Relaxed crystal structures

Lu2HfO5 (Cmcm), relaxed in r2SCAN:
{"group": "Cmcm", "cell": {"a": 4.057, "b": 10.958, "c": 10.731}, "sites": [["Lu", "8f", 0, 0.1394, 0.0646], ["Hf", "4c", 0, 0.82, 0.25], ["O", "4c", 0, 0.2597, 0.25], ["O", "8f", 0, 0.0484, 0.6188], ["O", "8f", 0, 0.2941, 0.585]]}

Sc2HfO5 (C2/m), relaxed in r2SCAN:
{"group": "I2/m", "cell": {"a": 7.927, "b": 4.077, "c": 6.607, "beta": 91.01}, "sites": [["Sc", "4i", 0.8172, 0, 0.4307], ["Hf", "2a", 0, 0, 0], ["O", "2b", 0, 0.5, 0], ["O", "4i", 0.2477, 0, 0.9001], ["O", "4i", 0.0514, 0, 0.3107]]}

Lu2HfS5 (Cmcm), relaxed in r2SCAN:
{"group": "Cmcm", "cell": {"a": 5.126, "b": 12.759, "c": 12.561}, "sites": [["Lu", "8f", 0, 0.146, 0.0598], ["Hf", "4c", 0, 0.8063, 0.25], ["S", "4c", 0, 0.2592, 0.25], ["S", "8f", 0, 0.0487, 0.6225], ["S", "8f", 0, 0.3128, 0.5809]]}

Sc2TiO5 (Cm), relaxed in r2SCAN:
{"group": "Im", "cell": {"a": 7.813, "b": 3.932, "c": 6.645, "beta": 92.26}, "sites": [["Sc", "2a", 0.006, 0, 0], ["Sc", "2a", 0.2094, 0, 0.5845], ["Ti", "2a", 0.8515, 0, 0.4315], ["O", "2a", 0.463, 0, 0.5013], ["O", "2a", 0.2664, 0, 0.9169], ["O", "2a", 0.7577, 0, 0.137], ["O", "2a", 0.0577, 0, 0.3247], ["O", "2a", 0.9453, 0, 0.6813]]}
